Relaxed structures: Pca21 Bi2MoO6(110) on F-43m ZnSe(100)

1 cell of Bi2MoO6(110) on 6 of ZnSe(100), with [001] along [001]; the film is strained by +3.1% and −0.9% in the plane and +0.2% along its normal. The learned potential PET-MAD placed the film on the substrate, for up to three pairs of terminations. DFT then relaxed up to 6 Å on each side of the interface, with the rest of the substrate held and the rest of the film rigid, and the same atoms of each slab alone.

The interface (32 Bi, 16 Mo, 96 O, 42 Se and 42 Zn atoms), relaxed in r2SCAN+rVV10:
228
Lattice="3.9914 3.9914 0 -11.9743 11.9743 0 0 0 53.76" pbc="T T F"
Zn 1.99 2.002 7.005
Zn -2.001 5.994 7.005
Zn -5.993 9.985 7.005
Se -0.246 1.996 7.129
Se -4.238 5.988 7.129
Se 0.238 5.988 7.124
Se -8.229 9.979 7.129
Se -3.754 9.979 7.124
Se -7.745 13.97 7.124
Zn -0.005 3.993 8.592
Zn 3.988 3.991 8.591
Zn -3.996 7.985 8.592
Zn -0.004 7.982 8.591
Zn -7.988 11.976 8.592
Zn -3.995 11.974 8.591
Se -2 4.002 10.021
Se 1.991 3.98 10.02
Se -5.991 7.994 10.021
Se -2.001 7.972 10.02
Se -9.983 11.985 10.021
Se -5.992 11.963 10.02
Zn -1.996 1.996 11.432
Zn 1.996 1.996 11.432
Zn -5.987 5.987 11.432
Zn -1.996 5.987 11.432
Zn -9.979 9.979 11.432
Zn -5.987 9.979 11.432
Se 0 1.996 12.843
Se -3.991 5.987 12.843
Se 0 5.987 12.843
Se -7.983 9.979 12.843
Se -3.991 9.979 12.843
Se -7.983 13.97 12.843
Zn 0 0 14.254
Zn -3.991 3.991 14.254
Zn 0 3.991 14.254
Zn -7.983 7.983 14.254
Zn -3.991 7.983 14.254
Zn -7.983 11.974 14.254
Se -1.996 3.991 15.666
Se 1.996 3.991 15.666
Se -5.987 7.983 15.666
Se -1.996 7.983 15.666
Se -9.979 11.974 15.666
Se -5.987 11.974 15.666
Zn -1.996 1.996 17.077
Zn 1.996 1.996 17.077
Zn -5.987 5.987 17.077
Zn -1.996 5.987 17.077
Zn -9.979 9.979 17.077
Zn -5.987 9.979 17.077
Se 0 1.996 18.488
Se -3.991 5.987 18.488
Se 0 5.987 18.488
Se -7.983 9.979 18.488
Se -3.991 9.979 18.488
Se -7.983 13.97 18.488
Zn -3.987 3.998 19.899
Zn -0.011 3.981 19.886
Zn -4.045 7.986 19.898
Zn -11.948 11.972 19.897
Zn -7.936 11.973 19.889
Zn -3.997 11.976 19.918
Se -1.987 3.985 21.319
Se 1.992 3.958 21.276
Se -2.024 7.97 21.268
Se -9.931 11.912 21.278
Se -5.984 12.022 21.344
Se -6.005 8.073 21.352
Zn -2.089 9.973 22.632
Zn -9.925 13.915 22.634
Zn 1.905 5.945 22.698
Zn -1.895 6.006 22.714
Zn -9.839 10.008 22.818
Zn -6.096 10.11 22.853
Se 0.031 1.652 23.949
Se -4.018 5.841 24.031
Se 0.007 6.141 24.223
Se -3.972 10.256 24.168
Se -7.95 13.798 24.163
Se -8.004 9.917 24.36
Zn -4.512 8.052 24.514
Zn 0.072 3.867 24.628
Zn -7.806 11.848 25.843
O 1.846 3.721 26.012
O -5.879 8.223 26.101
Bi -7.681 15.521 26.3
O -0.788 3.339 26.56
Bi -5.384 5.501 26.698
O -6.016 10.983 26.833
O -9.334 11.47 27.211
O -7.347 13.463 27.198
Mo -5.354 9.388 27.326
Mo 0.746 3.45 27.411
O -3.325 5.498 27.414
O -3.631 8.821 27.413
O -1.188 7.522 27.513
Bi -9.273 9.307 28.003
O 0.967 1.838 28.148
Bi -3.075 3.384 28.259
O 2.859 3.849 28.365
O 0.407 4.824 28.499
O -5.411 6.41 28.796
O -6.253 8.91 28.778
O -4.248 10.869 28.841
Bi -2.764 6.924 28.915
Bi -8.832 12.759 28.991
O -1.135 2.416 29.745
Mo -0.543 0.716 29.828
O -8.472 10.712 29.801
O -6.494 12.827 29.773
O -2.429 4.891 29.85
Mo -6.816 6.882 29.875
O -10.901 11.866 29.867
O -0.428 6.899 30.031
Bi -0.451 4.692 30.774
O -3.046 9.412 30.826
Bi -6.525 10.492 30.929
O -7.303 8.224 31.003
O 2.454 3.966 31.077
O -4.894 7.274 31.392
Bi -6.24 14.174 31.486
O 0.629 1.74 31.63
O -8.554 13.467 31.568
Bi -4.154 4.246 31.771
O -2.325 7.313 32.281
O -1.867 4.285 32.473
O -5.944 12.23 32.487
Mo 2.037 2.172 32.587
O 0.159 6.242 32.587
Mo -3.943 8.156 32.577
O -7.909 10.206 32.599
O -4.889 9.733 32.715
Bi -7.93 7.969 33.315
O 1.317 3.654 33.433
Bi -1.844 1.955 33.538
O -8.079 15.086 33.552
O -2.483 9.524 33.723
O -9.979 13.009 33.939
Bi -1.581 5.67 34.132
O -4.387 7.441 34.137
O -3.853 4.857 34.259
Bi -7.542 11.556 34.355
O -9.762 10.627 34.966
O -1.284 3.688 35.083
Mo -5.344 5.571 35.087
Mo -11.344 11.56 35.101
O -5.299 11.6 35.069
O 0.747 5.656 35.194
O -7.263 9.566 35.19
O -0.214 1.213 35.366
Bi 0.714 3.397 35.92
O -1.876 8.174 36.034
O -6.084 6.945 36.076
Bi -5.258 9.276 36.149
O -8.275 14.593 36.256
O -3.718 6.021 36.643
Bi -8.993 9.006 36.721
O -7.33 12.2 36.788
O -10.119 12.437 36.836
Bi -2.902 3.006 36.939
O -1.095 6.084 37.476
O -0.637 3.055 37.669
O -4.714 11.001 37.682
O 1.388 5.013 37.782
Mo -2.714 6.927 37.772
O -6.679 8.977 37.795
Mo -8.708 12.917 37.782
O -3.66 8.504 37.91
Bi -6.7 6.74 38.511
O -9.428 14.399 38.628
Bi -0.614 0.725 38.734
O -6.85 13.856 38.748
O -1.253 8.295 38.918
O -8.75 11.779 39.135
Bi -0.351 4.441 39.328
O -3.157 6.212 39.333
O -2.624 3.628 39.455
Bi -6.313 10.326 39.551
O -8.533 9.397 40.162
O -0.055 2.459 40.278
Mo -4.115 4.341 40.283
Mo -10.114 10.331 40.297
O -4.07 10.37 40.265
O 1.977 4.427 40.39
O -6.034 8.337 40.385
O -10.958 11.958 40.562
Bi 1.944 2.168 41.116
O -0.647 6.945 41.229
O -4.855 5.715 41.271
Bi -4.091 8.07 41.349
O -6.993 13.402 41.519
O -2.423 4.738 41.824
O -6.064 10.939 41.832
O -8.827 11.299 42.004
Bi -3.806 11.751 41.952
Bi -1.615 1.79 42.14
O 0.127 4.979 42.849
O 0.589 1.828 42.874
Mo -1.513 5.769 42.917
O -2.475 7.31 42.9
O 2.619 3.8 43.008
Mo -7.367 11.536 42.963
O -5.456 7.764 43.069
O -3.606 9.795 43.054
Bi -1.513 9.369 43.787
O -5.456 12.326 43.832
O -7.399 10.184 44.044
Bi -11.352 11.509 44.037
O -8.005 12.91 44.127
O -0.29 7.22 44.248
O -2.184 5.234 44.536
Bi 1.047 3.189 44.616
O -1.492 2.449 44.73
Bi -4.905 8.837 44.845
O -2.776 8.522 45.365
O -10.71 13.115 45.417
Mo 0.949 6.878 45.517
Mo -5.001 12.914 45.488
O -8.811 15.021 45.548
O -4.68 6.709 45.575
O -9.464 10.682 45.729
O -7.418 8.352 45.956
Bi -8.707 12.892 46.146
Bi -2.708 6.486 46.232
O 0.349 5.442 46.273
O -6.145 12.07 46.485
O -3.083 4.152 46.761

The strained slab of Pca21 Bi2MoO6(110) alone (32 Bi, 16 Mo and 96 O atoms), relaxed in r2SCAN+rVV10:
144
Lattice="3.9914 3.9914 0 -11.9743 11.9743 0 0 0 34.56" pbc="T T F"
O 1.868 3.194 6.955
O -6.21 8.102 7.228
O -0.839 2.623 7.43
Bi -5.402 5.55 7.55
Bi -7.806 15.536 7.472
O -5.979 10.838 7.761
O -3.624 8.841 7.968
O -7.577 13.576 8.142
Mo 0.585 3.247 8.187
O -3.283 5.46 8.164
Mo -5.386 9.269 8.219
O -1.194 7.544 8.281
O -9.774 11.494 8.366
O 0.13 4.801 8.944
Bi -5.447 13.351 8.87
Bi -3.132 3.341 9.099
O 2.932 4.119 9.19
O 0.933 2.028 9.475
O -5.396 6.265 9.572
Bi -2.773 6.895 9.679
O -4.136 10.859 9.683
O -5.971 8.812 9.877
Bi -8.919 12.757 9.925
O -6.515 12.802 10.637
O -2.515 4.907 10.688
Mo -6.756 6.893 10.737
O -8.483 10.657 10.655
Mo -0.534 0.799 10.808
O -0.523 6.882 10.82
O -1.338 2.439 10.851
O -10.956 11.837 10.858
Bi -0.55 4.631 11.579
O -3.003 9.423 11.7
Bi -6.518 10.445 11.753
O 2.423 3.882 11.895
O -7.332 8.199 11.88
O -4.882 7.251 12.216
O -8.572 13.42 12.446
Bi -6.19 14.146 12.364
O 0.583 1.735 12.487
Bi -0.221 8.191 12.599
O -2.329 7.289 13.122
O -1.871 4.261 13.315
O -5.948 12.206 13.328
Mo 2.032 2.148 13.428
O 0.154 6.218 13.428
Mo -3.948 8.132 13.418
O -7.913 10.182 13.441
O -4.894 9.709 13.556
Bi -7.934 7.945 14.157
O 1.312 3.63 14.274
Bi -1.849 1.931 14.38
O -8.084 15.062 14.394
O -2.488 9.5 14.564
O -9.984 12.985 14.781
Bi -1.585 5.646 14.974
O -4.391 7.417 14.979
O -3.858 4.833 15.1
Bi -7.547 11.532 15.197
O -9.767 10.603 15.808
O -1.289 3.664 15.924
Mo -5.349 5.547 15.929
Mo -11.348 11.536 15.942
O -5.304 11.576 15.911
O 0.742 5.632 16.036
O -7.268 9.542 16.031
O -0.218 1.189 16.208
Bi 0.709 3.373 16.762
O -6.089 6.92 16.917
O -1.881 8.15 16.875
Bi -5.262 9.252 16.991
O -8.28 14.569 17.097
O -3.723 5.997 17.484
O -7.335 12.176 17.63
Bi -5.006 12.974 17.563
O -10.123 12.413 17.678
Bi -2.907 2.981 17.78
O -1.1 6.06 18.318
O -0.642 3.031 18.51
O -4.719 10.977 18.524
O 1.383 4.989 18.624
Mo -2.719 6.902 18.614
O -6.684 8.953 18.637
Mo -8.713 12.893 18.624
O -3.665 8.48 18.752
Bi -6.705 6.715 19.352
O -9.433 14.375 19.47
Bi -0.619 0.701 19.575
O -6.854 13.832 19.59
O -1.258 8.271 19.76
O -8.755 11.755 19.976
Bi -0.356 4.417 20.169
O -3.162 6.188 20.174
O -2.629 3.604 20.296
Bi -6.318 10.302 20.392
O -8.537 9.373 21.003
O -0.06 2.434 21.12
Mo -4.12 4.317 21.125
Mo -10.119 10.307 21.138
O -4.074 10.346 21.106
O 1.972 4.403 21.232
O -6.039 8.313 21.227
O -10.963 11.934 21.403
Bi 1.939 2.144 21.958
O -4.86 5.691 22.113
O -0.652 6.921 22.071
Bi -4.096 8.046 22.191
O -6.997 13.378 22.361
O -2.428 4.714 22.666
O -6.069 10.915 22.673
O -8.832 11.275 22.846
Bi -3.811 11.727 22.794
Bi -1.62 1.766 22.982
O 0.585 1.804 23.715
O 0.122 4.955 23.691
O -2.479 7.286 23.742
O 2.614 3.776 23.85
Mo -1.518 5.744 23.759
Mo -7.372 11.512 23.805
O -5.46 7.74 23.911
O -3.611 9.771 23.896
Bi -1.518 9.345 24.629
O -5.461 12.302 24.673
O -7.404 10.159 24.885
Bi -11.357 11.485 24.879
O -8.01 12.886 24.969
O -0.294 7.196 25.089
O -2.189 5.21 25.378
Bi 1.042 3.165 25.458
O -1.497 2.425 25.572
Bi -4.91 8.813 25.687
O -2.781 8.498 26.207
Mo -5.006 12.89 26.329
O -10.714 13.091 26.258
O -4.685 6.685 26.417
Mo 0.944 6.854 26.358
O -8.816 14.996 26.389
O -9.469 10.658 26.571
O -7.423 8.328 26.798
Bi -8.711 12.867 26.988
O 0.345 5.418 27.115
Bi -2.713 6.462 27.073
O -6.15 12.046 27.327
O -3.088 4.128 27.602

The interface (32 Bi, 16 Mo, 96 O, 42 Se and 42 Zn atoms), relaxed in r2SCAN+rVV10:
228
Lattice="3.9914 3.9914 0 -11.9743 11.9743 0 0 0 53.76" pbc="T T F"
Zn 1.99 2.002 6.893
Zn -2.001 5.994 6.893
Zn -5.993 9.985 6.893
Se -0.246 1.996 7.016
Se -4.238 5.988 7.016
Se 0.238 5.988 7.012
Se -8.229 9.979 7.016
Se -3.754 9.979 7.012
Se -7.745 13.97 7.012
Zn -0.005 3.993 8.479
Zn 3.988 3.991 8.478
Zn -3.996 7.985 8.479
Zn -0.004 7.982 8.478
Zn -7.988 11.976 8.479
Zn -3.995 11.974 8.478
Se -2 4.002 9.908
Se 1.991 3.98 9.907
Se -5.991 7.994 9.908
Se -2.001 7.972 9.907
Se -9.983 11.985 9.908
Se -5.992 11.963 9.907
Zn -1.996 1.996 11.319
Zn 1.996 1.996 11.319
Zn -5.987 5.987 11.319
Zn -1.996 5.987 11.319
Zn -9.979 9.979 11.319
Zn -5.987 9.979 11.319
Se 0 1.996 12.73
Se -3.991 5.987 12.73
Se 0 5.987 12.73
Se -7.983 9.979 12.73
Se -3.991 9.979 12.73
Se -7.983 13.97 12.73
Zn 0 0 14.142
Zn -3.991 3.991 14.142
Zn 0 3.991 14.142
Zn -7.983 7.983 14.142
Zn -3.991 7.983 14.142
Zn -7.983 11.974 14.142
Se -1.996 3.991 15.553
Se 1.996 3.991 15.553
Se -5.987 7.983 15.553
Se -1.996 7.983 15.553
Se -9.979 11.974 15.553
Se -5.987 11.974 15.553
Zn -1.996 1.996 16.964
Zn 1.996 1.996 16.964
Zn -5.987 5.987 16.964
Zn -1.996 5.987 16.964
Zn -9.979 9.979 16.964
Zn -5.987 9.979 16.964
Se 0 1.996 18.375
Se -3.991 5.987 18.375
Se 0 5.987 18.375
Se -7.983 9.979 18.375
Se -3.991 9.979 18.375
Se -7.983 13.97 18.375
Zn 0.007 0.006 19.788
Zn -0.054 3.994 19.788
Zn -7.958 7.981 19.782
Zn -3.942 7.982 19.772
Zn -0.006 7.984 19.805
Zn -8.002 11.964 19.773
Se 1.971 3.975 21.152
Se -2.018 4.086 21.234
Se -5.937 7.93 21.156
Se -1.994 8.039 21.227
Se -5.993 11.939 21.155
Se -9.971 11.96 21.213
Zn 1.904 5.982 22.513
Zn -5.933 9.93 22.519
Zn -6.077 13.912 22.59
Zn -9.886 13.991 22.607
Zn -5.846 6.03 22.696
Zn -2.109 6.128 22.737
Se -7.942 9.601 23.836
Se -0.029 1.851 23.91
Se 0.012 6.261 24.037
Se -3.955 9.819 24.046
Se -7.973 14.096 24.118
Se -4.02 5.946 24.244
Zn -0.543 4.058 24.393
Zn -7.978 11.819 24.506
Zn -3.865 7.855 25.75
O -1.952 4.234 25.925
O -6.176 11.623 26.004
Bi -3.754 11.486 26.212
O -8.853 11.263 26.373
Bi 2.517 5.458 26.557
O -2.034 6.978 26.757
O -5.422 7.467 27.098
O -3.419 9.443 27.086
Mo -1.45 5.346 27.204
O 0.584 1.46 27.27
O 0.269 4.802 27.274
Mo -7.377 11.378 27.318
O 2.695 3.491 27.358
Bi -1.353 9.297 27.926
O -7.25 9.762 28.087
Bi -11.191 11.311 28.14
O -7.8 12.775 28.337
O -5.353 11.757 28.505
O -1.523 2.373 28.609
O -2.428 4.847 28.602
Bi 1.111 2.892 28.772
O -0.319 6.68 28.927
Bi -4.952 8.756 28.906
O -9.369 10.369 29.645
O -4.525 6.734 29.676
O -6.953 7.837 29.718
O -2.564 8.844 29.672
Mo -2.812 2.913 29.818
Mo -8.564 8.745 29.77
O -10.583 12.838 29.75
O -8.566 14.824 29.889
Bi -8.6 12.602 30.636
Bi -2.574 6.501 30.808
O -0.838 3.655 30.853
O -3.386 4.285 30.888
O 1.198 5.571 30.977
O -7.222 10.097 31.027
O -5.268 12.098 31.264
Bi -2.296 10.199 31.376
O -4.564 9.488 31.514
Bi 3.704 4.175 31.644
O 1.49 3.223 32.242
O -10.012 12.179 32.344
Mo -0.091 4.157 32.376
O -2.006 8.259 32.358
Mo -6.066 10.142 32.363
O -3.966 6.236 32.469
O -7.985 14.137 32.465
O -0.935 5.784 32.641
Bi -0.008 7.968 33.196
O -6.59 8.754 33.309
O -6.806 11.515 33.351
Bi -5.98 13.847 33.424
O -1.014 3.198 33.531
O -4.44 10.592 33.918
Bi -9.715 13.577 33.996
O -0.069 0.805 34.064
O 1.134 5.034 34.111
Bi -3.624 7.577 34.214
O -5.809 6.663 34.752
O -1.359 7.626 34.944
Mo -7.427 7.506 35.048
O -9.428 11.58 34.958
Mo -1.447 1.523 35.058
O -3.325 5.592 35.057
O -7.401 13.548 35.07
O -8.374 9.083 35.186
Bi -7.422 11.31 35.786
O -2.167 3.005 35.904
O 0.411 2.462 36.023
Bi -1.336 5.296 36.009
O -5.967 8.874 36.194
O 2.502 4.376 36.41
Bi -1.073 9.012 36.603
O -3.879 10.783 36.608
O -3.346 8.199 36.73
Bi -7.035 14.897 36.826
O -9.255 13.968 37.437
O -8.783 10.95 37.54
Mo 1.138 2.927 37.572
O -0.777 7.029 37.553
Mo -4.837 8.912 37.558
O -2.737 5.006 37.665
O -6.756 12.908 37.66
O 0.294 4.554 37.837
Bi 1.222 6.739 38.391
O -5.36 7.524 38.505
O -5.577 10.286 38.546
Bi -4.75 12.617 38.62
O 0.215 1.969 38.727
O -3.21 9.362 39.114
Bi -8.485 12.348 39.192
O 2.363 3.805 39.307
O -10.814 11.55 39.259
Bi -2.395 6.347 39.41
O -4.579 5.434 39.947
O -0.13 6.397 40.14
Mo -6.198 6.277 40.243
O -8.198 10.351 40.153
Mo -0.218 0.293 40.253
O -2.096 4.363 40.253
O -6.172 12.318 40.266
O -7.144 7.854 40.381
Bi -6.193 10.081 40.982
O -0.938 1.775 41.099
O -10.245 13.166 41.112
Bi -0.107 4.067 41.205
O -4.757 7.615 41.617
O -8.208 15.11 41.589
O -2.098 6.929 41.695
Bi 0.143 7.775 41.81
O -2.677 9.534 41.785
Bi -5.799 13.682 42.055
Mo -9.665 13.662 42.709
Mo -3.421 7.561 42.782
O -7.551 9.776 42.778
O 1.48 3.306 42.886
O -1.515 3.754 42.916
O 0.39 5.774 42.853
O -5.532 11.695 42.902
O -8.018 12.887 42.882
Bi 2.52 5.46 43.641
O -3.741 6.108 43.666
O -10.676 12.667 43.725
O -1.498 7.943 43.892
Bi -3.473 11.431 43.921
O -4.013 8.85 44.063
Bi -7.042 11.109 44.479
Bi -0.914 4.99 44.61
O -9.763 10.255 44.594
O -8.809 14.868 44.829
O -0.462 2.892 45.271
O 1.193 4.958 45.347
O -6.824 9.056 45.283
Mo -1.11 8.865 45.416
O -4.935 10.937 45.414
O -5.645 6.638 45.484
Mo -7.076 14.957 45.58
O -3.473 4.54 45.895
Bi -4.843 8.817 46.028
Bi 1.399 2.96 46.22
O -10.736 12.534 46.351
O -2.164 8.108 46.562
O -7.272 13.872 46.875

The strained slab of Pca21 Bi2MoO6(110) alone (32 Bi, 16 Mo and 96 O atoms), relaxed in r2SCAN+rVV10:
144
Lattice="3.9914 3.9914 0 -11.9743 11.9743 0 0 0 34.56" pbc="T T F"
O -6.283 11.453 6.809
O -2.309 4.187 6.952
O -9.01 10.863 7.145
Bi 2.427 5.497 7.433
O -1.931 6.888 7.625
Bi -3.793 11.624 7.554
O 0.546 1.439 8.046
O 0.228 4.761 7.951
Mo -7.558 11.247 7.988
Mo -1.536 5.257 8.072
O -3.574 9.607 8.114
O 2.648 3.521 8.178
O -5.717 7.466 8.258
Bi -1.459 9.332 8.82
O -7.231 9.692 8.932
Bi -11.253 11.285 8.984
O -7.927 12.688 8.996
O -5.203 11.829 9.271
O -1.546 2.339 9.403
Bi 1.045 2.874 9.561
O -2.385 4.841 9.626
O -0.289 6.618 9.819
Bi -4.972 8.797 9.821
O -9.387 10.409 10.509
O -4.545 6.713 10.593
O -2.572 8.817 10.579
O -10.657 12.835 10.577
Mo -2.815 2.921 10.695
Mo -8.56 8.797 10.699
O -8.621 14.8 10.723
O -6.991 7.875 10.763
Bi -8.668 12.581 11.437
Bi -2.583 6.466 11.643
O -0.837 3.626 11.72
O -3.436 4.246 11.792
O 1.234 5.57 11.855
O -7.297 10.097 11.924
O -5.427 12.105 12.066
Bi -2.227 10.184 12.291
O -4.59 9.516 12.405
Bi 3.663 4.136 12.513
O 1.473 3.2 13.116
O -2.023 8.236 13.233
Mo -6.083 10.119 13.238
O -10.029 12.156 13.219
Mo -0.108 4.134 13.251
O -3.983 6.213 13.345
O -8.002 14.114 13.34
O -0.953 5.761 13.516
Bi -0.025 7.945 14.071
O -6.607 8.73 14.184
O -6.823 11.492 14.226
Bi -5.997 13.824 14.299
O -1.031 3.175 14.406
O -4.457 10.569 14.793
O -0.086 0.782 14.939
Bi -9.732 13.554 14.871
O 1.117 5.011 14.986
Bi -3.641 7.553 15.089
O -5.826 6.64 15.627
O -1.376 7.603 15.819
O -9.445 11.557 15.832
Mo -1.464 1.5 15.933
O -3.343 5.569 15.933
Mo -7.444 7.483 15.923
O -7.418 13.525 15.945
O -8.391 9.06 16.061
Bi -7.439 11.287 16.661
O -2.184 2.981 16.779
O 0.394 2.439 16.898
Bi -1.354 5.273 16.884
O -5.984 8.851 17.069
O 2.485 4.353 17.285
Bi -1.09 8.989 17.478
O -3.896 10.76 17.483
O -3.363 8.176 17.605
Bi -7.052 14.874 17.701
O -9.272 13.945 18.312
Mo 1.121 2.904 18.447
O -0.794 7.006 18.428
Mo -4.854 8.889 18.433
O -8.8 10.927 18.415
O -2.754 4.983 18.54
O -6.773 12.885 18.535
O 0.277 4.531 18.712
Bi 1.205 6.715 19.266
O -5.377 7.501 19.38
O -5.594 10.263 19.421
Bi -4.767 12.594 19.495
O 0.198 1.946 19.602
O -3.227 9.339 19.988
O -10.831 11.527 20.134
Bi -8.502 12.325 20.067
O 2.346 3.782 20.182
Bi -2.412 6.324 20.285
O -4.596 5.411 20.822
O -0.147 6.374 21.015
O -8.215 10.328 21.028
Mo -0.235 0.27 21.128
O -2.113 4.34 21.128
Mo -6.215 6.254 21.118
O -6.189 12.295 21.141
O -7.161 7.831 21.256
Bi -6.21 10.058 21.857
O -0.955 1.752 21.974
O -10.262 13.143 21.987
Bi -0.124 4.044 22.08
O -4.774 7.592 22.492
O -8.225 15.087 22.464
O -2.115 6.906 22.57
Bi 0.126 7.752 22.685
O -2.694 9.511 22.66
Bi -5.816 13.659 22.93
Mo -9.682 13.639 23.584
O 0.373 5.751 23.728
Mo -3.438 7.538 23.657
O -7.569 9.753 23.653
O 1.463 3.283 23.761
O -1.532 3.731 23.791
O -5.55 11.672 23.777
O -8.035 12.864 23.757
Bi 2.503 5.437 24.516
O -3.758 6.085 24.541
O -10.693 12.644 24.6
O -1.515 7.92 24.767
Bi -3.491 11.408 24.796
O -4.03 8.826 24.938
Bi -7.059 11.086 25.354
Bi -0.931 4.967 25.485
O -9.78 10.232 25.469
O -8.826 14.845 25.704
O -0.48 2.869 26.146
O 1.176 4.935 26.222
O -6.841 9.033 26.158
Mo -1.127 8.842 26.291
O -4.952 10.914 26.289
O -5.662 6.615 26.359
Mo -7.093 14.934 26.455
O -3.49 4.517 26.77
Bi -4.861 8.794 26.903
Bi 1.381 2.937 27.095
O -10.753 12.511 27.226
O -2.182 8.085 27.437
O -7.289 13.849 27.75
